Relaxed structures: Pnma NiGe(101) on Cmcm HfTe5(010)

4 cells of NiGe(101) on 2 of HfTe5(010), with [10-1] along [100]; the film is strained by +1.8% and +0.1% in the plane and −0.2% along its normal. The learned potential PET-MAD placed the film on the substrate, for up to three pairs of terminations. DFT then relaxed up to 6 Å on each side of the interface, with the rest of the substrate held and the rest of the film rigid, and the same atoms of each slab alone.

The interface (48 Ge, 8 Hf, 48 Ni and 40 Te atoms), relaxed in r2SCAN+rVV10:
144
Lattice="7.989 0 0 0 13.7101 0 0 0 38.4" pbc="T T F"
Te 1.994 2.042 6.894
Te 5.989 2.042 6.894
Te 1.99 4.798 6.885
Te 5.984 4.798 6.885
Te 0 10.295 8.222
Te 3.994 10.295 8.222
Hf 3.989 3.43 8.575
Hf 7.984 3.43 8.575
Te 1.992 7.726 8.918
Te 5.986 7.726 8.918
Te 1.989 12.84 8.92
Te 5.984 12.84 8.92
Te 3.992 0.887 10.117
Te 7.986 0.887 10.117
Te 3.987 5.972 10.115
Te 7.981 5.972 10.115
Hf 1.999 10.283 10.428
Hf 5.994 10.283 10.428
Te 1.993 3.442 10.767
Te 5.987 3.442 10.767
Te 0 8.903 12.11
Te 3.994 8.903 12.11
Te 0 11.662 12.11
Te 3.994 11.662 12.11
Te 0 2.048 14.217
Te 3.994 2.048 14.217
Te 0 4.807 14.217
Te 3.994 4.807 14.217
Te 1.99 10.286 15.588
Te 5.973 10.286 15.701
Hf 1.993 3.429 15.832
Hf 6 3.428 15.889
Te 0.017 7.734 16.242
Te 0.012 12.841 16.245
Te 3.955 12.836 16.249
Te 3.962 7.73 16.251
Te 1.992 0.975 17.385
Te 1.986 5.886 17.382
Te 5.989 0.919 17.46
Te 5.985 5.939 17.459
Hf 0.089 10.286 17.802
Hf 3.859 10.285 17.818
Te 0.039 3.432 18.136
Te 3.973 3.429 18.065
Te 5.988 8.826 19.208
Te 5.986 11.745 19.208
Te 1.921 8.623 19.534
Te 1.921 11.949 19.534
Ge 4.006 3.432 21.376
Ni 1.764 6.89 21.433
Ni 1.785 10.286 21.449
Ni 1.764 13.685 21.433
Ge 4.093 0.162 21.517
Ni 1.722 3.432 21.481
Ge 4.093 6.703 21.517
Ni 5.722 1.864 21.589
Ni 5.722 5.001 21.59
Ni 5.755 8.467 21.593
Ni 5.755 12.107 21.592
Ge 4.152 10.287 21.694
Ge 7.381 0.107 21.961
Ge 7.419 3.432 22.007
Ge 7.381 6.758 21.962
Ge 7.334 10.288 22.084
Ge 1.418 1.706 22.948
Ge 1.418 5.158 22.947
Ge 1.415 8.567 23.01
Ge 1.415 12.008 23.009
Ge 4.682 1.753 23.679
Ge 4.682 5.112 23.679
Ge 4.68 8.515 23.674
Ge 4.681 12.06 23.674
Ni 2.994 0.021 23.772
Ni 7.053 1.727 23.808
Ni 3.001 3.433 23.805
Ni 7.053 5.137 23.808
Ni 2.994 6.843 23.772
Ni 7.056 8.499 23.773
Ni 2.99 10.288 23.802
Ni 7.056 12.076 23.772
Ni 5.284 10.288 25.239
Ni 5.312 0.028 25.267
Ni 1.361 1.712 25.293
Ni 5.327 3.432 25.278
Ni 1.361 5.153 25.293
Ni 5.312 6.838 25.267
Ni 1.334 8.592 25.316
Ge 7.619 10.288 25.344
Ni 1.334 11.982 25.316
Ge 7.661 0.018 25.395
Ge 7.679 3.432 25.39
Ge 7.661 6.846 25.395
Ge 2.917 0.004 26.071
Ge 2.919 3.432 26.083
Ge 2.917 6.86 26.071
Ge 2.915 10.287 26.092
Ge 5.042 1.719 26.882
Ge 5.042 5.146 26.882
Ge 5.042 8.574 26.882
Ge 5.042 12.002 26.882
Ni 6.618 0.006 27.627
Ge 0.314 1.718 27.592
Ni 6.618 3.434 27.627
Ge 0.314 5.146 27.592
Ni 6.618 6.861 27.627
Ge 0.314 8.574 27.592
Ni 6.618 10.289 27.627
Ge 0.314 12.001 27.592
Ni 2.656 1.718 27.692
Ni 2.656 5.145 27.692
Ni 2.656 8.573 27.692
Ni 2.656 12 27.692
Ni 0.893 0.006 29.158
Ni 4.911 1.719 29.168
Ni 0.893 3.434 29.158
Ni 4.911 5.146 29.168
Ni 0.893 6.861 29.158
Ni 4.911 8.574 29.168
Ni 0.893 10.289 29.158
Ni 4.911 12.002 29.168
Ge 3.268 0.004 29.308
Ge 3.268 3.432 29.308
Ge 3.268 6.859 29.308
Ge 3.268 10.287 29.308
Ge 6.522 0.006 29.946
Ge 6.522 3.433 29.946
Ge 6.522 6.861 29.946
Ge 6.522 10.288 29.946
Ge 0.604 1.719 30.965
Ge 0.604 5.147 30.965
Ge 0.604 8.574 30.965
Ge 0.604 12.002 30.965
Ni 2.263 0.006 31.382
Ni 6.253 1.72 31.425
Ni 2.263 3.433 31.382
Ni 6.253 5.148 31.425
Ni 2.263 6.861 31.382
Ni 6.253 8.575 31.425
Ni 2.263 10.289 31.382
Ni 6.253 12.003 31.425
Ge 3.916 1.721 31.549
Ge 3.916 5.149 31.549
Ge 3.916 8.576 31.549
Ge 3.916 12.004 31.549

The strained slab of Pnma NiGe(101) alone (48 Ge and 48 Ni atoms), relaxed in r2SCAN+rVV10:
96
Lattice="7.989 0 0 0 13.7101 0 0 0 24" pbc="T T F"
Ge 4.008 3.431 6.949
Ge 4.008 10.287 6.949
Ge 4.011 0.004 6.95
Ge 4.011 6.859 6.95
Ni 1.686 0.004 7.071
Ni 5.66 1.72 7.087
Ni 1.685 3.431 7.071
Ni 5.66 5.142 7.087
Ni 1.686 6.859 7.071
Ni 5.66 8.576 7.087
Ni 1.685 10.287 7.071
Ni 5.66 11.998 7.087
Ge 7.319 0.004 7.515
Ge 7.321 3.431 7.518
Ge 7.319 6.859 7.515
Ge 7.321 10.287 7.518
Ge 1.358 1.718 8.523
Ge 1.358 5.146 8.523
Ge 1.358 8.573 8.523
Ge 1.358 12.001 8.523
Ge 4.646 1.718 9.164
Ge 4.646 5.146 9.164
Ge 4.646 8.573 9.164
Ge 4.646 12.001 9.164
Ni 3 0.004 9.315
Ni 7.007 1.715 9.331
Ni 3 3.431 9.316
Ni 7.007 5.148 9.331
Ni 3 6.859 9.315
Ni 7.007 8.571 9.331
Ni 3 10.287 9.316
Ni 7.007 12.003 9.331
Ni 5.293 0.004 10.786
Ni 1.336 1.719 10.848
Ni 5.293 3.432 10.786
Ni 1.336 5.144 10.848
Ni 5.293 6.859 10.786
Ni 1.336 8.574 10.848
Ni 5.293 10.287 10.786
Ni 1.336 11.999 10.848
Ge 7.639 0.004 10.904
Ge 7.638 3.432 10.901
Ge 7.639 6.859 10.904
Ge 7.638 10.287 10.902
Ge 2.909 0.004 11.602
Ge 2.909 3.431 11.602
Ge 2.909 6.859 11.602
Ge 2.909 10.286 11.602
Ge 5.024 1.718 12.407
Ge 5.024 5.146 12.407
Ge 5.024 8.573 12.407
Ge 5.024 12.001 12.407
Ge 0.296 1.718 13.117
Ge 0.296 5.145 13.117
Ge 0.296 8.573 13.117
Ge 0.296 12 13.117
Ni 6.6 0.005 13.152
Ni 2.638 1.717 13.217
Ni 6.6 3.433 13.152
Ni 2.638 5.144 13.217
Ni 6.6 6.861 13.152
Ni 2.638 8.572 13.217
Ni 6.6 10.288 13.152
Ni 2.638 11.999 13.217
Ni 0.875 0.006 14.682
Ni 4.893 1.718 14.693
Ni 0.875 3.433 14.682
Ni 4.893 5.146 14.693
Ni 0.875 6.861 14.682
Ni 4.893 8.573 14.693
Ni 0.875 10.288 14.682
Ni 4.893 12.001 14.693
Ge 3.25 0.004 14.833
Ge 3.25 3.431 14.833
Ge 3.25 6.859 14.833
Ge 3.25 10.286 14.833
Ge 6.504 0.005 15.47
Ge 6.504 3.432 15.47
Ge 6.504 6.86 15.47
Ge 6.504 10.287 15.47
Ge 0.586 1.719 16.49
Ge 0.586 5.146 16.49
Ge 0.586 8.574 16.49
Ge 0.586 12.001 16.49
Ni 2.245 0.005 16.907
Ni 6.236 1.72 16.95
Ni 2.245 3.433 16.907
Ni 6.236 5.147 16.95
Ni 2.245 6.86 16.907
Ni 6.236 8.575 16.95
Ni 2.245 10.288 16.907
Ni 6.236 12.002 16.95
Ge 3.898 1.721 17.074
Ge 3.898 5.148 17.074
Ge 3.898 8.576 17.074
Ge 3.898 12.003 17.074

The interface (48 Ge, 8 Hf, 48 Ni and 40 Te atoms), relaxed in r2SCAN+rVV10:
144
Lattice="7.989 0 0 0 13.7101 0 0 0 38.4" pbc="T T F"
Te 1.994 2.042 6.71
Te 5.989 2.042 6.71
Te 1.99 4.798 6.7
Te 5.984 4.798 6.7
Te 0 10.295 8.037
Te 3.994 10.295 8.037
Hf 3.989 3.43 8.39
Hf 7.984 3.43 8.39
Te 1.992 7.726 8.733
Te 5.986 7.726 8.733
Te 1.989 12.84 8.735
Te 5.984 12.84 8.735
Te 3.992 0.887 9.932
Te 7.986 0.887 9.932
Te 3.987 5.972 9.931
Te 7.981 5.972 9.931
Hf 1.999 10.283 10.243
Hf 5.994 10.283 10.243
Te 1.993 3.442 10.582
Te 5.987 3.442 10.582
Te 0 8.903 11.925
Te 3.994 8.903 11.925
Te 0 11.662 11.925
Te 3.994 11.662 11.925
Te 0 2.048 14.032
Te 3.994 2.048 14.032
Te 0 4.807 14.032
Te 3.994 4.807 14.032
Hf 6.001 3.43 15.63
Hf 1.987 3.43 15.689
Te 1.979 10.29 15.872
Te 5.957 10.289 15.86
Te 0.014 7.787 16.258
Te 3.967 7.795 16.267
Te 0.014 12.792 16.259
Te 3.968 12.783 16.267
Te 5.995 0.99 17.206
Te 5.995 5.875 17.201
Te 2.002 0.952 17.305
Te 2.001 5.913 17.3
Te 4.016 3.434 17.849
Te 7.98 3.433 17.903
Hf 7.973 10.29 18.042
Hf 3.952 10.29 18.154
Te 5.948 8.445 19.314
Te 5.949 12.133 19.313
Te 1.922 8.578 19.64
Te 1.922 12.002 19.642
Ge 4.444 0.602 20.905
Ge 4.427 3.437 20.923
Ge 4.442 6.27 20.907
Ge 4.629 10.29 20.966
Ge 0.07 3.437 21.403
Ge 7.747 0.145 21.594
Ge 7.745 6.731 21.596
Ni 2.172 10.291 21.556
Ni 6.224 2.005 21.702
Ni 6.225 4.869 21.703
Ni 2.185 6.9 21.677
Ni 2.187 13.686 21.678
Ni 6.24 8.601 21.776
Ge 7.836 10.294 21.784
Ni 6.238 11.986 21.775
Ni 2.293 3.437 21.881
Ni 0.571 1.742 23.148
Ni 0.571 5.133 23.148
Ni 4.577 6.897 23.181
Ni 0.525 8.497 23.17
Ge 2.868 8.581 23.247
Ni 4.545 10.293 23.244
Ge 2.867 12.003 23.247
Ni 0.524 12.091 23.171
Ni 4.577 13.689 23.181
Ge 2.892 1.671 23.279
Ni 4.567 3.437 23.308
Ge 2.892 5.205 23.279
Ge 6.159 1.724 23.967
Ge 6.158 5.151 23.968
Ge 6.136 8.564 24.029
Ge 6.137 12.022 24.029
Ge 0.275 0.048 24.812
Ge 0.281 3.438 24.798
Ge 0.276 6.828 24.811
Ge 0.292 10.293 24.788
Ge 3.535 0.008 25.442
Ge 3.536 6.869 25.441
Ge 3.524 10.294 25.448
Ge 3.535 3.438 25.471
Ni 5.873 0.028 25.61
Ni 1.864 1.725 25.567
Ni 5.885 3.437 25.604
Ni 1.865 5.152 25.567
Ni 5.875 6.847 25.61
Ni 1.854 8.577 25.551
Ni 5.877 10.293 25.613
Ni 1.853 12.01 25.552
Ni 0.199 0.01 27.127
Ni 4.162 1.725 27.062
Ni 0.199 3.438 27.127
Ni 4.162 5.153 27.062
Ni 0.199 6.865 27.127
Ni 4.162 8.58 27.062
Ni 0.199 10.293 27.127
Ni 4.162 12.008 27.062
Ge 6.509 1.723 27.192
Ge 6.509 5.15 27.192
Ge 6.509 8.578 27.192
Ge 6.509 12.005 27.192
Ge 1.774 1.724 27.878
Ge 1.774 5.152 27.878
Ge 1.774 8.579 27.878
Ge 1.774 12.007 27.878
Ge 3.889 0.012 28.707
Ge 3.889 3.439 28.707
Ge 3.889 6.867 28.707
Ge 3.889 10.294 28.707
Ge 7.16 0.011 29.399
Ni 5.464 1.726 29.387
Ge 7.16 3.438 29.399
Ni 5.464 5.154 29.387
Ge 7.16 6.866 29.399
Ni 5.464 8.581 29.387
Ge 7.16 10.293 29.399
Ni 5.464 12.009 29.387
Ni 1.541 0.011 29.53
Ni 1.541 3.439 29.53
Ni 1.541 6.866 29.53
Ni 1.541 10.294 29.53
Ni 7.84 1.724 30.815
Ni 7.84 5.152 30.815
Ni 7.84 8.579 30.815
Ni 7.84 12.007 30.815
Ni 3.913 0.01 30.995
Ni 3.913 3.438 30.995
Ni 3.913 6.865 30.995
Ni 3.913 10.293 30.995
Ge 2.208 1.724 31.127
Ge 2.208 5.151 31.127
Ge 2.208 8.579 31.127
Ge 2.208 12.006 31.127
Ge 5.588 1.72 31.717
Ge 5.588 5.147 31.717
Ge 5.588 8.575 31.717
Ge 5.588 12.002 31.717

The strained slab of Pnma NiGe(101) alone (48 Ge and 48 Ni atoms), relaxed in r2SCAN+rVV10:
96
Lattice="7.989 0 0 0 13.7101 0 0 0 24" pbc="T T F"
Ge 4.319 2.878 6.615
Ge 4.448 10.35 6.611
Ge 4.416 13.383 6.672
Ge 3.921 5.55 6.771
Ge 0.055 10.372 7.149
Ge 7.873 3.423 7.162
Ge 7.789 13.684 7.22
Ge 7.587 6.909 7.253
Ni 6.194 1.754 7.404
Ni 6.124 5.003 7.422
Ni 6.26 8.979 7.391
Ni 6.194 11.865 7.389
Ni 2.208 3.54 7.509
Ni 2.015 6.721 7.614
Ni 2.296 10.37 7.551
Ni 2.18 13.68 7.573
Ni 0.495 1.706 8.815
Ni 0.407 5.132 8.839
Ni 0.523 8.546 8.817
Ni 4.482 6.769 8.892
Ge 2.87 8.53 8.873
Ni 0.522 12.037 8.864
Ni 4.554 0.029 8.992
Ge 2.831 1.74 8.952
Ni 4.501 3.481 8.954
Ni 4.546 10.289 8.976
Ge 2.878 12.021 9.04
Ge 2.737 5.114 9.147
Ge 6.088 8.55 9.613
Ge 6.112 1.754 9.665
Ge 6.118 5.16 9.681
Ge 6.15 12.002 9.667
Ge 0.245 0.018 10.498
Ge 0.213 3.413 10.486
Ge 0.226 6.882 10.484
Ge 0.245 10.271 10.464
Ge 3.493 0.016 11.182
Ge 3.481 3.432 11.184
Ge 3.484 6.878 11.154
Ge 3.502 10.283 11.16
Ni 5.845 0.021 11.293
Ni 1.81 1.725 11.268
Ni 5.824 3.444 11.306
Ni 1.769 5.154 11.299
Ni 5.827 6.879 11.288
Ni 1.823 8.587 11.259
Ni 5.85 10.27 11.287
Ni 1.815 11.995 11.272
Ni 0.141 0.01 12.831
Ni 4.104 1.725 12.766
Ni 0.141 3.437 12.831
Ni 4.104 5.152 12.766
Ni 0.141 6.865 12.831
Ni 4.104 8.58 12.766
Ni 0.141 10.293 12.831
Ni 4.104 12.007 12.766
Ge 6.451 1.722 12.896
Ge 6.451 5.15 12.896
Ge 6.451 8.577 12.896
Ge 6.451 12.005 12.896
Ge 1.716 1.724 13.582
Ge 1.716 5.151 13.582
Ge 1.716 8.579 13.582
Ge 1.716 12.007 13.582
Ge 3.831 0.011 14.412
Ge 3.831 3.439 14.412
Ge 3.831 6.866 14.412
Ge 3.831 10.294 14.412
Ge 7.102 0.01 15.103
Ni 5.406 1.726 15.091
Ge 7.102 3.438 15.103
Ni 5.406 5.153 15.091
Ge 7.102 6.865 15.103
Ni 5.406 8.581 15.091
Ge 7.102 10.293 15.103
Ni 5.406 12.008 15.091
Ni 1.483 0.011 15.234
Ni 1.483 3.438 15.234
Ni 1.483 6.866 15.234
Ni 1.483 10.293 15.234
Ni 7.782 1.724 16.52
Ni 7.782 5.152 16.52
Ni 7.782 8.579 16.52
Ni 7.782 12.007 16.52
Ni 3.856 0.009 16.699
Ni 3.856 3.437 16.699
Ni 3.856 6.864 16.699
Ni 3.856 10.292 16.699
Ge 2.15 1.723 16.831
Ge 2.15 5.151 16.831
Ge 2.15 8.578 16.831
Ge 2.15 12.006 16.831
Ge 5.53 1.719 17.421
Ge 5.53 5.147 17.421
Ge 5.53 8.574 17.421
Ge 5.53 12.002 17.421
